Relaxed structures: amorphous Fe30Co28Ni22Zr20

A learned potential made each cell by melting and quenching, and DFT then relaxed it at 0 K.

A cell of the glass, with its volume free (28 Co, 30 Fe, 22 Ni and 20 Zr atoms), relaxed in r2SCAN:
100
Lattice="11.0039 0 0 0 11.0039 0 0 0 11.0039" pbc="T T T"
Co 4.016 10.408 0.099
Co 0.15 2.244 0.289
Co 4.438 3.52 0.311
Zr 10.82 8.421 0.278
Fe 6.766 2.83 0.614
Fe 5.149 8.36 0.645
Co 2.518 8.496 0.624
Fe 5.51 5.685 0.811
Ni 8.91 1.474 0.982
Fe 7.379 7.35 1.007
Ni 10.454 10.733 1.039
Zr 6.903 10.75 1.007
Fe 9.258 3.761 1.236
Fe 9.651 6.232 1.314
Fe 4.541 1.407 1.531
Co 0.475 4.524 1.544
Fe 2.896 5.26 1.635
Ni 8.777 9.013 1.771
Co 7.472 5.016 2.009
Co 2.435 3.017 2.089
Zr 1.47 0.691 2.206
Fe 3.721 7.358 2.297
Co 1.202 6.692 2.496
Co 1.4 9.202 2.508
Zr 3.995 9.908 2.689
Ni 10.657 2.625 2.927
Zr 5.102 3.831 2.926
Ni 5.724 6.53 3.182
Ni 6.12 0.855 3.266
Co 8.157 7.005 3.287
Zr 8.024 2.588 3.391
Zr 9.325 10.95 3.373
Fe 9.944 5.124 3.467
Co 3.717 1.481 3.741
Co 1.471 4.45 3.745
Zr 10.364 8.097 3.656
Zr 6.706 9.063 3.69
Fe 7.478 5.065 4.284
Fe 3.265 6.195 4.276
Ni 1.334 1.888 4.541
Fe 1.973 8.393 4.635
Co 3.321 3.588 4.778
Co 0.477 10.568 4.832
Fe 2.733 10.618 4.842
Co 4.393 8.318 4.898
Fe 0.75 6.27 5.1
Fe 5.084 10.92 5.14
Ni 9.793 1.61 5.184
Ni 5.529 2.381 5.173
Co 5.248 5.216 5.266
Ni 8.543 8.917 5.396
Ni 7.556 0.444 5.45
Ni 6.817 7.038 5.474
Fe 9.258 6.249 5.659
Zr 10.871 3.759 5.84
Zr 7.5 3.576 6.279
Fe 2.612 5.167 6.283
Co 10.806 8.165 6.26
Ni 6.354 9.357 6.448
Zr 3.089 1.67 6.507
Fe 9.861 10.508 6.496
Ni 2.336 7.572 6.845
Ni 0.419 1.375 6.944
Co 4.053 9.809 6.943
Fe 4.69 3.992 7.171
Zr 4.852 7.05 7.295
Zr 1.496 10.009 7.43
Zr 5.939 1.131 7.534
Fe 8.885 1.786 7.584
Zr 8.175 7.742 7.688
Ni 1.924 3.582 7.779
Co 8.08 10.404 7.875
Zr 0.213 6.099 8.049
Fe 6.806 5.403 8.12
Fe 8.985 4.584 8.21
Ni 10.808 3.046 8.648
Fe 2.913 5.782 8.579
Co 10.354 8.865 8.587
Co 3.663 0.195 8.883
Co 1.642 1.464 9.004
Fe 4.007 2.667 9.037
Co 6.659 3.176 9.054
Fe 3.501 8.734 9.18
Zr 5.984 9.572 9.216
Co 1.436 7.963 9.251
Zr 10.181 0.354 9.468
Ni 4.962 4.988 9.495
Co 7.606 0.861 9.723
Ni 6.304 7.065 9.813
Fe 8.834 2.848 9.966
Fe 8.998 6.769 9.99
Ni 8.383 9.236 10.199
Co 5.346 1.271 10.32
Zr 1.854 3.967 10.315
Ni 10.275 4.774 10.354
Fe 1.71 10.426 10.411
Co 7.592 4.973 10.553
Fe 3.637 6.704 10.628
Co 2.841 1.57 10.96
Ni 1.205 6.307 10.993

A cell of the glass, with its volume free (28 Co, 30 Fe, 22 Ni and 20 Zr atoms), relaxed in r2SCAN:
100
Lattice="11.0225 0 0 0 11.0225 0 0 0 11.0225" pbc="T T T"
Ni 2.479 5.336 0.049
Zr 1.659 0.554 0.148
Ni 1.175 3.131 0.108
Co 4.679 6.905 0.092
Ni 2.466 7.705 0.338
Zr 7.205 8.708 0.395
Co 8.333 0.059 0.495
Fe 10.753 4.93 0.465
Fe 4.025 9.65 0.456
Fe 4.317 1.189 0.687
Ni 6.745 2.015 0.695
Zr 4.72 4.043 0.985
Ni 9.803 8.932 1.309
Zr 7.911 4.338 1.392
Co 8.872 6.74 1.417
Fe 0.389 6.921 1.376
Fe 10.506 0.158 1.643
Co 6.278 6.522 1.766
Co 1.533 4.474 2.048
Fe 2.495 2.31 2.148
Fe 10.807 2.716 2.17
Zr 6.343 0.027 2.306
Co 8.611 1.713 2.291
Fe 5.069 8.609 2.278
Zr 1.575 9.129 2.382
Zr 3.38 6.455 2.502
Co 10.142 5.11 2.746
Fe 3.63 10.943 2.746
Fe 4.762 2.314 2.936
Ni 7.54 8.338 3.011
Ni 8.807 10.296 2.965
Co 1.292 0.65 3.232
Fe 5.493 4.943 3.427
Fe 6.873 2.998 3.641
Ni 7.997 5.962 3.583
Fe 0.954 6.072 3.64
Fe 9.975 7.821 3.558
Co 3.1 4.084 3.814
Co 10.171 1.026 3.998
Co 3.701 8.41 4.097
Ni 0.975 3.064 4.248
Fe 5.795 7.164 4.179
Fe 7.807 0.992 4.441
Co 0.061 9.844 4.457
Zr 9.36 3.427 4.636
Fe 3.142 1.579 4.65
Co 5.48 1.104 4.829
Co 2.542 10.211 4.918
Fe 1.519 7.898 4.966
Co 4.926 3.494 5.223
Zr 5.751 9.61 5.164
Fe 9.929 5.998 5.381
Fe 7.998 7.799 5.401
Fe 8.891 10.077 5.352
Fe 1.214 5.169 5.759
Zr 6.946 5.308 5.845
Zr 3.832 5.973 5.78
Zr 0.761 1.045 6.071
Co 7.006 2.668 6.15
Co 2.579 3.255 6.194
Fe 10.282 8.193 6.237
Co 9.133 1.466 6.458
Fe 7.087 0.327 6.646
Ni 3.655 8.572 6.582
Ni 0.091 3.443 6.798
Co 1.252 9.423 6.789
Ni 6.008 7.622 6.998
Co 3.085 10.982 7.081
Fe 1.63 7.11 7.262
Zr 4.617 2.005 7.417
Co 9.964 10.473 7.44
Ni 8.529 6.688 7.517
Ni 5.637 4.294 7.734
Fe 10.69 5.942 7.841
Zr 8.718 3.807 7.871
Fe 5.226 10.279 7.955
Zr 7.92 9.088 8.192
Ni 4.191 6.74 8.301
Co 1.791 2.089 8.43
Zr 2.369 4.749 8.417
Co 10.472 1.587 8.466
Fe 10.908 8.551 8.587
Fe 1.064 10.846 8.665
Zr 7.556 1.077 9.05
Zr 2.804 8.785 9.088
Ni 0.074 3.918 9.184
Co 3.656 0.401 9.447
Zr 6.743 6.236 9.396
Ni 5.502 8.558 9.444
Ni 4.561 4.835 9.712
Co 5.301 2.381 9.85
Co 0.722 6.586 9.843
Ni 7.124 3.726 9.944
Ni 9.123 5.272 9.926
Ni 9.942 10.546 9.951
Co 3.154 2.794 10.185
Fe 9.593 7.546 10.308
Ni 5.92 10.844 10.473
Zr 9.638 2.325 10.753
Co 0.6 9.071 10.799

A cell of the glass, with its volume free (28 Co, 30 Fe, 22 Ni and 20 Zr atoms), relaxed in r2SCAN:
100
Lattice="11.04 0 0 0 11.04 0 0 0 11.04" pbc="T T T"
Co 9.807 7.621 0.231
Co 5.063 1.714 0.319
Co 10.641 2.258 0.307
Zr 7.996 5.666 0.284
Ni 3.986 9.896 0.279
Zr 6.48 10.584 0.276
Fe 1.049 9.127 0.454
Fe 10.709 4.915 0.591
Co 2.308 0.317 0.723
Fe 5.632 4.147 0.668
Zr 2.85 2.896 0.794
Co 8.572 3.21 0.864
Co 7.526 8.331 1.053
Fe 8.951 0.531 1.281
Zr 3.338 7.318 1.488
Co 6.825 2.073 1.624
Co 1.786 5.118 1.58
Co 9.983 9.436 1.82
Ni 6.026 6.61 1.892
Co 0.418 0.66 2.007
Ni 0.517 3.16 2.242
Fe 4.663 0.37 2.331
Ni 4.223 4.942 2.337
Ni 2.648 9.669 2.323
Zr 0.312 7.121 2.443
Fe 5.401 8.994 2.436
Ni 9.527 4.738 2.582
Co 8.71 7.09 2.56
Fe 9.456 2.34 2.796
Co 7.76 9.76 2.877
Fe 4.827 2.68 3.055
Fe 2.571 1.138 3.296
Zr 7.003 4.585 3.327
Co 2.475 3.542 3.441
Ni 9.644 0.061 3.571
Fe 2.426 5.804 3.806
Co 4.695 6.732 3.938
Zr 7.236 1.304 3.99
Ni 0.23 4.698 4.152
Co 2.77 8.023 4.153
Fe 9.697 8.475 4.196
Zr 0.862 10.022 4.22
Fe 3.762 10.096 4.365
Zr 7.08 7.692 4.45
Fe 9.322 5.965 4.661
Ni 6.149 10.069 4.712
Zr 0.367 2.106 4.804
Ni 8.987 3.367 4.84
Fe 4.436 4.649 4.805
Ni 4.773 1.019 4.9
Fe 3.28 2.611 5.363
Co 6.038 3.127 5.605
Zr 0.688 7.045 5.581
Ni 4.692 8.317 5.675
Co 1.929 4.454 5.801
Zr 8.771 10.342 5.863
Fe 2.447 0.398 6.062
Co 7.782 4.902 6.108
Fe 3.184 6.476 6.328
Co 2.508 9.042 6.368
Co 6.533 0.583 6.575
Ni 0.109 0.772 6.87
Zr 5.911 6.276 6.942
Fe 0.176 9.384 6.915
Fe 4.52 10.398 6.905
Zr 10.359 4.384 7.005
Zr 9.136 7.437 7.012
Ni 6.621 8.968 6.971
Fe 3.986 4.316 7.224
Fe 4.574 1.823 7.286
Zr 8.383 2.123 7.355
Zr 1.97 2.634 7.847
Fe 6.223 3.691 7.854
Co 1.476 5.429 7.892
Fe 4.061 8.016 8.044
Co 1.433 7.615 8.24
Fe 8.047 5.192 8.47
Fe 7.487 10.589 8.528
Co 9.79 10.613 8.473
Zr 1.9 10.337 8.791
Co 10.569 1.793 8.892
Ni 6.074 1.274 9.029
Ni 5.133 9.771 9.155
Fe 10.226 6.159 9.346
Zr 7.458 7.973 9.349
Co 10.66 8.594 9.322
Ni 4.531 3.225 9.507
Fe 3.814 0.834 9.626
Fe 5.853 5.491 9.564
Fe 9.432 3.682 9.729
Ni 0.829 4.031 9.827
Zr 3.228 5.524 9.753
Co 7.057 3.172 10.033
Co 8.535 1.234 10.057
Ni 1.505 1.632 10.08
Ni 2.946 8.208 10.07
Ni 8.883 9.8 10.609
Co 1.037 6.763 10.745
Fe 5.34 7.691 10.739
Ni 10.902 11 10.675

A cell of the glass, with its volume free (28 Co, 30 Fe, 22 Ni and 20 Zr atoms), relaxed in r2SCAN:
100
Lattice="11.0128 0 0 0 11.0128 0 0 0 11.0128" pbc="T T T"
Fe 4.542 8.676 0.095
Ni 4.686 4.278 0.299
Co 3.565 6.457 0.394
Zr 9.955 9.322 0.446
Ni 6.262 2.194 0.515
Ni 0.488 2.815 0.704
Zr 10.041 5.086 0.709
Fe 5.984 6.733 0.713
Fe 0.827 6.984 0.772
Fe 2.367 8.759 1.016
Zr 3.356 2.126 1.072
Ni 2.136 4.644 1.144
Ni 1.602 0.168 1.378
Co 8.3 7.08 1.387
Co 3.903 10.336 1.743
Fe 8.129 0.581 1.845
Ni 10.445 0.839 1.79
Zr 7.063 4.472 1.802
Zr 6.805 9.288 1.926
Co 5.627 0.707 2.322
Ni 4.53 5.447 2.381
Fe 2.469 6.724 2.466
Fe 4.49 8.02 2.503
Fe 0.716 9.234 2.548
Ni 5.12 3.028 2.644
Fe 9.619 3.135 2.694
Fe 10.364 7.254 2.7
Co 1.009 2.415 2.949
Ni 9.393 9.848 2.985
Fe 0.433 4.985 3.06
Fe 7.378 2.209 3.225
Co 6.5 6.636 3.166
Ni 3.273 1.175 3.405
Co 8.868 5.412 3.367
Co 1.239 0.142 3.815
Zr 2.946 3.955 3.755
Co 8.401 7.962 3.839
Co 4.757 10.114 3.959
Fe 2.603 9.077 4.125
Ni 7.298 10.895 4.127
Co 1.257 6.925 4.244
Zr 9.778 1.024 4.381
Ni 5.737 4.463 4.497
Fe 6.268 8.469 4.655
Ni 10.835 8.886 4.707
Zr 4.228 6.624 4.947
Zr 5.245 1.717 4.995
Co 10.974 3.67 4.974
Zr 8.134 3.593 5.339
Fe 1.724 2.084 5.442
Co 7.271 6.33 5.376
Zr 10.056 6.438 5.453
Ni 3.202 0.109 5.655
Fe 1.684 5.203 5.873
Zr 8.722 9.436 6.113
Co 6.259 10.246 6.117
Co 3.753 4.005 6.242
Ni 1.91 7.838 6.222
Ni 4.211 8.975 6.182
Zr 0.737 10.581 6.296
Co 7.595 1.135 6.698
Ni 10.307 1.956 6.753
Co 5.548 5.311 7.016
Fe 10.236 4.371 7.154
Fe 5.865 3.018 7.44
Co 1.317 3.422 7.42
Fe 7.807 5.156 7.366
Ni 10.966 8.301 7.365
Co 3.257 2.156 7.529
Co 3.701 7.013 7.498
Zr 6.453 7.764 7.503
Zr 4.804 0.294 7.795
Co 2.482 9.635 7.794
Fe 0.729 6.022 7.947
Fe 9.127 6.922 7.862
Fe 8.469 2.897 8.104
Ni 1.143 1.042 8.232
Co 7.159 10.337 8.345
Fe 9.438 0.585 8.583
Zr 3.449 4.743 8.788
Ni 4.603 9.042 8.83
Co 8.972 9.037 8.909
Fe 0.225 9.825 9.051
Fe 6.908 1.541 9.188
Ni 10.724 2.818 9.151
Co 9.463 4.925 9.246
Zr 2.183 7.713 9.471
Fe 4.579 2.284 9.633
Co 5.104 6.716 9.56
Zr 6.656 4.402 9.681
Fe 2.018 2.642 9.8
Co 10.569 7.211 9.769
Co 1.03 4.883 10
Fe 8.104 6.75 10.034
Zr 2.737 10.832 10.105
Fe 6.82 8.76 10.183
Ni 0.19 0.756 10.46
Co 7.941 10.902 10.569
Fe 5.526 10.993 10.767
Zr 8.94 2.328 10.949
